Relaxed crystal structures

Eu2Cu4As5 (I4/mmm), relaxed in r2SCAN:
{"group": "I4/mmm", "cell": {"a": 3.989, "c": 25.992}, "sites": [["Eu", "4e", 0, 0, 0.1571], ["Cu", "8g", 0, 0.5, 0.0548], ["As", "2a", 0, 0, 0], ["As", "4d", 0, 0.5, 0.25], ["As", "4e", 0, 0, 0.3912]]}

Cu3As (P63/mmc), relaxed in r2SCAN:
{"group": "P6_3/mmc", "cell": {"a": 4.158, "c": 7.307}, "sites": [["Cu", "2b", 0, 0, 0.25], ["Cu", "4f", "1/3", "2/3", 0.5797], ["As", "2c", "1/3", "2/3", 0.25]]}

NiCu3As2 (P4mm), relaxed in r2SCAN:
{"group": "P4mm", "cell": {"a": 3.667, "c": 5.996}, "sites": [["Cu", "2c", 0.5, 0, 0], ["Ni", "1a", 0, 0, 0.3078], ["As", "1a", 0, 0, 0.7045], ["Cu", "1b", 0.5, 0.5, 0.6979], ["As", "1b", 0.5, 0.5, 0.295]]}

Cu2As (P-62m), relaxed in r2SCAN:
{"group": "P-62m", "cell": {"a": 6.316, "c": 3.746}, "sites": [["Cu", "3f", 0.2551, 0, 0], ["Cu", "3g", 0.6086, 0, 0.5], ["As", "2c", "1/3", "2/3", 0], ["As", "1b", 0, 0, 0.5]]}

YCu3As2 (P-3m1), relaxed in r2SCAN:
{"group": "P-3m1", "cell": {"a": 4.091, "c": 6.713}, "sites": [["Y", "1a", 0, 0, 0], ["Cu", "1b", 0, 0, 0.5], ["Cu", "2d", "1/3", "2/3", 0.6441], ["As", "2d", "1/3", "2/3", 0.2529]]}

ZrCu2As2 (Cmcm), relaxed in r2SCAN:
{"group": "Cmcm", "cell": {"a": 3.735, "b": 22.516, "c": 3.749}, "sites": [["Zr", "4c", 0, 0.6545, 0.25], ["Cu", "4c", 0, 0.0393, 0.25], ["Cu", "4c", 0, 0.4621, 0.25], ["As", "4c", 0, 0.25, 0.25], ["As", "4c", 0, 0.8883, 0.25]]}

Y2Cu5As5 (I4/mmm), relaxed in PBE:
{"group": "I4/mmm", "cell": {"a": 3.908, "c": 26.883}, "sites": [["Y", "4e", 0, 0, 0.1644], ["Cu", "8g", 0, 0.5, 0.0658], ["Cu", "2b", 0, 0, 0.5], ["As", "2a", 0, 0, 0], ["As", "4d", 0, 0.5, 0.25], ["As", "4e", 0, 0, 0.3756]]}
